Relaxed structures from a DFT study of interstitial C near the interface of SiO2 on the polar faces of 4H-SiC

They can include metastable forms and reference structures, such as a clean host or a free molecule. Learned potentials proposed many of the starting structures, and made any amorphous part.

A periodic cell (C183H16O126Si240, charge -2), relaxed in HSE06:
565
Lattice="10.6704 11.089 0 -11.524 11.089 0 -0.8096 0.6209 25.9901" pbc="T T T"
C 1.955 2.242 0.331
Si 0.669 3.602 0.4
C 4.036 4.652 0.546
C 3.623 15.71 0.518
C -1.154 3.018 0.649
C 2.731 18.694 0.641
C -4.949 6.85 0.723
C 6.136 6.854 0.731
C 3.156 7.621 0.678
C -2.833 9.024 0.72
C 8.255 9.023 0.716
C -8.786 10.541 0.73
C 10.404 11.196 0.739
C -6.61 12.727 0.651
C 4.5 12.706 0.664
C 0.529 16.381 0.74
C -1.888 6.03 0.805
C 0.168 8.266 0.847
C -5.804 9.808 0.79
C 5.291 9.805 0.804
C 2.304 10.546 0.786
C -0.686 11.196 0.793
C -3.574 12.128 0.764
C 7.492 12.102 0.769
C 1.45 13.462 0.782
C -1.52 14.136 0.816
C -4.506 14.976 0.803
C 6.596 14.969 0.819
C -2.354 17.153 0.821
C -0.255 19.374 0.809
C 1.039 5.297 1.172
Si -8.041 14.024 1.224
Si 3.195 13.974 1.246
Si 2.315 16.929 1.184
Si 2.742 5.858 1.313
Si -3.226 7.293 1.34
Si -6.229 8.079 1.341
Si -4.075 10.318 1.29
Si 7.014 10.317 1.3
Si -10.073 11.788 1.283
Si -5.815 16.208 1.325
Si 5.304 16.207 1.317
Si 1.46 19.909 1.338
Si -2.332 4.296 1.387
Si 4.856 8.079 1.361
Si 1.878 8.798 1.381
Si -1.121 9.483 1.401
Si 4.021 11.03 1.381
Si -7.079 11.053 1.35
Si 1.023 11.741 1.4
Si -4.961 13.26 1.361
Si 6.158 13.257 1.389
Si 0.17 14.661 1.406
Si -2.804 15.405 1.408
Si -0.666 17.673 1.445
Si -3.69 18.406 1.364
Si -1.555 20.596 1.369
Si -0.206 6.544 1.508
Si -1.905 12.447 1.524
Si 9.206 12.477 1.455
C 1.227 4.032 2.08
C 2.311 16.935 3.135
C 2.829 5.918 3.244
C -3.228 7.321 3.235
C -6.232 8.074 3.224
C 4.891 8.09 3.248
C -4.074 10.314 3.205
C 7.029 10.319 3.211
C -7.076 11.037 3.236
C -10.063 11.812 3.195
C -4.931 13.242 3.249
C -7.891 13.965 3.166
C 3.186 13.988 3.176
C -5.792 16.206 3.227
C 5.282 16.205 3.214
C -3.651 18.415 3.248
C 1.468 19.909 3.227
C -2.375 4.369 3.272
C 1.896 8.815 3.265
C -1.112 9.534 3.283
C 4.028 11.038 3.261
C 1.034 11.761 3.28
C 9.167 12.496 3.304
C 6.154 13.247 3.268
C 0.186 14.701 3.281
C -2.79 15.451 3.278
C -0.656 17.667 3.297
C -1.531 20.625 3.252
C 0.569 3.709 3.416
C -0.253 6.614 3.367
C -1.927 12.483 3.355
Si 2.344 4.157 3.718
Si -4.513 8.57 3.832
Si 6.593 8.586 3.849
Si -10.485 10.072 3.841
Si -8.349 12.291 3.839
Si -6.228 14.472 3.845
Si 1.908 15.218 3.829
Si 4.01 17.436 3.828
Si 1.06 18.176 3.848
Si 0.203 1.962 3.883
Si -3.668 5.596 3.851
Si 4.476 6.366 3.886
Si 1.501 7.074 3.888
Si -1.531 7.82 3.918
Si -7.5 9.318 3.857
Si 3.602 9.307 3.883
Si 0.609 10.028 3.897
Si -2.382 10.757 3.911
Si 8.726 10.778 3.882
Si -5.37 11.524 3.859
Si 5.738 11.523 3.874
Si 2.752 12.269 3.867
Si -0.222 12.987 3.934
Si -3.235 13.726 3.897
Si 7.874 13.738 3.887
Si 4.874 14.481 3.857
Si -1.085 15.939 3.899
Si -4.09 16.688 3.865
Si -1.947 18.91 3.885
Si -0.686 4.892 3.957
C 2.375 4.147 5.749
C -4.516 8.572 5.738
C 1.912 15.222 5.742
C 4.017 17.441 5.734
C 1.062 18.175 5.746
C 0.198 1.919 5.778
C -0.681 4.878 5.828
C -3.666 5.605 5.753
C 4.479 6.365 5.778
C 1.49 7.084 5.786
C -1.53 7.829 5.802
C 6.595 8.581 5.75
C -7.496 9.314 5.756
C 3.606 9.311 5.78
C 0.614 10.038 5.794
C -10.478 10.054 5.751
C -2.383 10.766 5.792
C 8.724 10.775 5.771
C -5.363 11.513 5.756
C 5.738 11.514 5.767
C -8.347 12.274 5.753
C 2.752 12.269 5.772
C -0.23 12.993 5.808
C -3.23 13.729 5.78
C 7.867 13.734 5.776
C -6.207 14.48 5.753
C 4.878 14.478 5.757
C -1.082 15.947 5.778
C -4.076 16.695 5.759
C -1.939 18.911 5.771
Si -1.51 1.416 6.373
Si 0.662 3.658 6.352
Si -2.378 4.374 6.388
Si 2.772 5.843 6.388
Si -0.224 6.597 6.391
Si -3.243 7.336 6.369
Si -6.221 8.077 6.365
Si 4.892 8.081 6.389
Si -9.197 8.818 6.372
Si 1.904 8.802 6.403
Si -1.096 9.543 6.412
Si -4.093 10.285 6.394
Si 7.02 10.292 6.393
Si -7.073 11.041 6.38
Si 4.035 11.032 6.397
Si -10.048 11.783 6.383
Si 1.051 11.762 6.411
Si -1.951 12.493 6.389
Si -4.946 13.235 6.375
Si 6.159 13.236 6.377
Si -7.918 14.005 6.38
Si 3.182 13.989 6.392
Si 0.21 14.725 6.383
Si -2.798 15.458 6.375
Si -5.79 16.207 6.372
Si 5.297 16.21 6.361
Si 2.329 16.944 6.38
Si -0.646 17.68 6.366
Si -3.658 18.428 6.363
Si -1.512 20.642 6.381
C -3.243 7.34 8.247
C 5.294 16.21 8.249
C -0.64 17.681 8.246
C -3.661 18.432 8.241
C 0.646 3.64 8.254
C -2.377 4.366 8.268
C 2.763 5.856 8.297
C -0.215 6.598 8.268
C -6.216 8.073 8.265
C 4.89 8.08 8.284
C -9.195 8.81 8.271
C 1.907 8.81 8.296
C -1.089 9.547 8.297
C -4.088 10.287 8.29
C 7.017 10.293 8.29
C -7.066 11.029 8.284
C 4.034 11.032 8.297
C -10.047 11.772 8.284
C 1.051 11.769 8.303
C -1.949 12.488 8.264
C 9.151 12.493 8.253
C -4.943 13.22 8.264
C 6.152 13.225 8.264
C -7.905 13.978 8.293
C 3.183 13.983 8.293
C 0.217 14.725 8.264
C -2.792 15.453 8.257
C -5.793 16.206 8.257
C 2.328 16.94 8.281
C -1.512 20.638 8.274
Si -1.052 3.118 8.841
Si -1.937 6.124 8.829
Si -4.533 14.951 8.837
Si 6.56 14.955 8.84
Si -2.362 17.212 8.822
Si 1.055 5.355 8.908
Si -4.939 6.84 8.889
Si -7.914 7.577 8.908
Si 3.19 7.575 8.922
Si 0.198 8.311 8.91
Si -2.805 9.053 8.904
Si -5.794 9.793 8.916
Si 5.312 9.797 8.925
Si -8.77 10.536 8.904
Si 2.331 10.532 8.922
Si -11.76 11.28 8.897
Si -0.666 11.275 8.914
Si -3.652 12.013 8.914
Si 7.451 12.02 8.911
Si -6.644 12.748 8.937
Si 4.456 12.75 8.941
Si -9.614 13.504 8.914
Si 1.481 13.498 8.928
Si -1.485 14.201 8.85
Si -7.492 15.703 8.916
Si 3.603 15.706 8.917
Si 0.623 16.444 8.908
Si -5.359 17.929 8.89
Si -0.231 19.402 8.891
Si -3.225 20.147 8.896
C -1.044 3.1 10.707
C -1.938 6.127 10.678
C -1.471 14.186 10.712
C -4.539 14.939 10.689
C 6.552 14.943 10.691
C -2.361 17.215 10.671
C 1.052 5.349 10.823
C -4.936 6.836 10.787
C -7.907 7.574 10.817
C 3.195 7.577 10.829
C 0.194 8.303 10.801
C -2.804 9.05 10.8
C -5.79 9.789 10.825
C 5.311 9.794 10.831
C -8.771 10.531 10.798
C 2.327 10.532 10.811
C -11.765 11.282 10.793
C -0.668 11.281 10.806
C -3.645 12.015 10.827
C 7.452 12.02 10.825
C -9.615 13.505 10.827
C 1.48 13.504 10.835
C -7.484 15.703 10.827
C 3.608 15.704 10.826
C 0.624 16.437 10.819
C -5.357 17.926 10.787
C -0.233 19.391 10.785
C -3.227 20.142 10.793
C -6.642 12.742 10.87
C 4.452 12.747 10.872
Si -2.366 4.359 11.087
Si -2.791 15.448 11.088
Si -1.509 1.433 11.447
Si 0.604 3.627 11.45
Si -5.329 5.098 11.388
Si 2.765 5.85 11.449
Si -0.258 6.566 11.394
Si -3.218 7.304 11.385
Si -9.202 8.807 11.411
Si 1.898 8.806 11.42
Si -1.086 9.548 11.396
Si -4.079 10.284 11.436
Si 7.022 10.288 11.435
Si -10.052 11.773 11.399
Si 1.044 11.77 11.411
Si -4.919 13.256 11.448
Si 6.178 13.26 11.449
Si -5.752 16.186 11.383
Si 2.336 16.939 11.449
Si -0.685 17.657 11.389
Si -3.641 18.395 11.381
Si -1.51 20.64 11.386
Si -6.2 8.066 11.459
Si 4.903 8.068 11.461
Si -7.077 11.003 11.475
Si 4.021 11.006 11.48
Si -1.938 12.519 11.454
Si -7.922 13.994 11.493
Si 3.173 13.996 11.501
Si 0.176 14.716 11.456
C -2.359 4.339 12.812
C -2.783 15.43 12.812
C -5.281 5.083 13.269
C -0.286 6.534 13.296
C -3.198 7.27 13.281
C -9.219 8.8 13.288
C 1.878 8.799 13.295
C -1.083 9.56 13.266
C -4.078 10.281 13.325
C 7.022 10.284 13.326
C -10.048 11.771 13.26
C 1.048 11.769 13.27
C -5.704 16.173 13.263
C -0.711 17.624 13.29
C -3.621 18.362 13.277
C -1.507 20.651 13.257
C -1.514 1.455 13.428
C 0.565 3.629 13.406
C 2.786 5.863 13.355
C -6.181 8.057 13.404
C 4.922 8.06 13.404
C -7.079 10.982 13.402
C 4.018 10.985 13.403
C -1.942 12.543 13.435
C -4.902 13.269 13.381
C 6.194 13.269 13.384
C 0.136 14.717 13.412
C 2.357 16.951 13.356
C -7.94 14.013 13.459
C 3.153 14.012 13.467
Si -0.903 4.794 13.838
Si -3.459 5.437 13.787
Si -1.503 7.814 13.841
Si -1.331 15.886 13.84
Si -3.885 16.53 13.784
Si -1.926 18.906 13.834
Si -2.741 2.883 13.87
Si -6.543 6.3 13.919
Si 4.558 6.302 13.913
Si 1.421 7.073 13.89
Si 0.616 10.046 13.882
Si -10.48 10.05 13.875
Si -2.37 10.775 13.93
Si 8.731 10.778 13.924
Si -3.169 13.974 13.871
Si 0.993 18.165 13.887
Si 0.225 1.877 13.986
Si 2.25 4.198 14.029
Si -4.435 8.527 13.954
Si 6.667 8.529 13.954
Si -7.543 9.217 14.031
Si 3.557 9.219 14.028
Si -5.354 11.519 13.959
Si 5.741 11.519 13.959
Si -8.364 12.239 13.957
Si 2.731 12.237 13.968
Si -0.203 12.963 13.996
Si -6.174 14.507 13.953
Si 4.92 14.506 13.959
Si 1.818 15.289 14.038
C -2.377 4.408 15.128
C -2.805 15.501 15.129
H 1.258 7.144 15.337
H 0.833 18.235 15.335
O -6.305 6.164 15.55
O 4.805 6.167 15.541
O -1.562 7.939 15.472
O -10.429 10.215 15.521
O 0.664 10.206 15.528
O -1.977 19.031 15.465
O 0.427 1.659 15.649
O 2.004 4.481 15.646
O -4.11 8.558 15.586
O 6.999 8.558 15.585
O 3.332 8.95 15.648
O -2.367 10.506 15.561
O 8.739 10.509 15.556
O -5.449 11.517 15.577
O 5.624 11.521 15.575
O -8.574 12.116 15.588
O 2.518 12.109 15.6
O -6.002 14.722 15.584
O 5.08 14.718 15.591
O -7.772 8.936 15.652
O 0 12.74 15.658
O 1.563 15.577 15.656
Si -2.615 8.995 16.122
Si -3.029 20.086 16.117
H -2.394 4.448 16.213
Si -9.998 11.632 16.213
Si 1.095 11.619 16.225
H -2.823 15.542 16.213
Si -6.326 16.01 16.507
Si 4.754 16.004 16.516
H -0.706 1.754 17.074
Si 2.413 5.138 17.073
O 2.454 6.751 17.064
Si -8.032 8.247 17.112
Si 3.089 8.242 17.1
Si -5.299 11.823 17.139
Si 5.79 11.817 17.137
H -1.121 12.847 17.074
Si 1.968 16.225 17.091
O 2.007 17.839 17.088
O -4.061 12.837 17.327
O 7.012 12.852 17.307
O -7.631 15.669 17.392
O 3.448 15.665 17.402
O -5.242 16.372 17.642
O -4.833 5.269 17.654
O -2.358 8.925 17.69
O -6.628 12.553 17.717
O -2.759 20.013 17.683
O -6.585 8.19 17.815
O 4.551 8.171 17.773
O 6.087 10.385 17.843
O -9.883 11.488 17.814
O 1.202 11.456 17.827
O 4.457 12.513 17.751
O -1.095 1.513 17.923
O -5.045 10.394 17.868
O -1.492 12.624 17.937
O -9.034 9.095 18.059
O 2.097 9.079 18.064
O 1.518 4.598 18.299
O 1.078 15.672 18.322
Si -2.905 13.217 18.388
Si 8.17 13.213 18.372
O -2.396 3.746 18.497
O -2.813 14.839 18.517
Si 5.59 9.053 18.621
O -2.167 6.453 18.695
Si -5.532 9.064 18.656
O -2.569 17.538 18.694
Si -2.72 7.961 18.93
Si -9.622 10.322 18.938
Si 1.474 10.285 18.947
Si -3.12 19.048 18.924
O -4.331 8.055 19.04
O -4.73 19.148 19.036
Si -6.957 13.306 19.116
Si 4.12 13.28 19.142
Si -5.221 5.013 19.247
O -8.513 13.699 19.238
Si -5.638 16.125 19.235
O 2.56 13.679 19.252
O 5.051 14.55 19.399
O -6.024 14.57 19.389
Si -2.403 5.041 19.472
Si -2.824 16.138 19.485
Si 1.903 3.712 19.616
Si 1.46 14.785 19.639
H -6.267 5.908 19.731
O 0.087 9.945 19.691
H -6.69 17.018 19.709
O -0.348 21.105 19.677
O -3.321 12.504 19.777
O 7.736 12.492 19.753
O 4.859 9.546 19.955
O -6.226 9.556 20.015
O 0.546 2.972 20.087
O -3.875 5.197 20.127
O -8.574 10.668 20.143
O -4.299 16.313 20.125
O 2.51 10.639 20.158
O 0.105 14.079 20.169
O -2.061 8.557 20.259
O 4.516 12.237 20.297
O -6.544 12.251 20.253
O -2.442 19.632 20.25
O -1.294 4.807 20.61
O -1.738 15.909 20.649
Si 4.059 10.739 20.666
Si -7.033 10.78 20.675
O 2.45 4.66 20.835
Si -1.001 9.619 20.848
Si -1.423 20.739 20.829
O 2.018 15.719 20.866
Si -0.482 3.537 21.216
O -1.824 10.932 21.314
O 9.221 10.916 21.308
Si -2.823 12.207 21.28
Si 8.24 12.209 21.26
Si -0.93 14.655 21.288
O -1.524 2.403 21.657
O -1.959 13.508 21.726
O 1.01 6.636 21.788
O 0.619 17.739 21.754
O -0.29 8.916 22.117
O -0.655 20.056 22.081
Si 1.662 5.198 22.165
O 4.537 10.62 22.203
O -6.594 10.73 22.229
O -4.148 11.985 22.196
O 6.909 12.006 22.178
Si 1.24 16.299 22.175
O 0.473 4.103 22.391
O 0.004 15.262 22.479
Si 0.121 7.519 22.818
Si -0.235 18.666 22.772
Si -5.456 11.544 23.074
Si 5.618 11.501 23.053
O -1.211 6.659 23.19
O -1.566 17.835 23.215
O 2.527 5.473 23.498
O 2.123 16.546 23.5
O 4.74 12.621 23.775
O -6.196 12.735 23.837
O -2.766 4.383 24.005
O 1.063 7.804 24.119
O -2.715 15.536 24.139
O 0.716 18.888 24.063
O -1.605 1.955 24.26
Si -1.677 5.609 24.346
O -6.03 5.98 24.33
O 3.868 8.133 24.308
O -7.168 8.173 24.297
O -4.408 8.215 24.337
O -8.842 10.018 24.288
O 2.286 10.037 24.342
O -4.952 10.616 24.282
O 6.174 10.648 24.288
O -11.122 11.364 24.307
O -8.747 12.511 24.26
O -1.773 13.122 24.346
O -7.475 14.772 24.254
O 3.689 14.76 24.254
O -6.475 17.058 24.346
O -4.901 19.323 24.313
O -2.408 10.387 24.362
O -0.022 11.255 24.362
O 2.204 12.619 24.396
O -2.805 21.397 24.357
Si -1.954 16.949 24.504
Si 3.256 16.236 24.628
Si -7.885 16.252 24.651
O -0.382 4.772 24.798
Si -8.682 8.503 24.782
Si 2.367 8.492 24.82
Si -7.405 13.272 24.764
Si 3.653 13.258 24.767
Si -5.786 7.497 24.855
Si 5.269 7.493 24.858
Si 7.299 9.649 24.854
Si -3.792 9.666 24.862
Si -9.609 11.293 24.873
Si 1.478 11.282 24.935
Si -1.481 11.629 24.925
Si 9.578 11.633 24.871
Si -2.572 3.068 24.978
Si -2.736 14.201 25.089
H -10.097 13.61 25.327
O -0.549 16.731 25.322
O -2.41 6.649 25.38
O -4.066 13.207 25.379
O 6.788 13.179 25.362
O -2.982 17.853 25.375
H -0.663 8.819 25.744
H -6.635 10.433 25.687
H 4.449 10.431 25.701
H 0.557 14.089 25.678
H -5.292 15.597 25.699
H 5.808 15.575 25.715
H -1.09 19.947 25.705
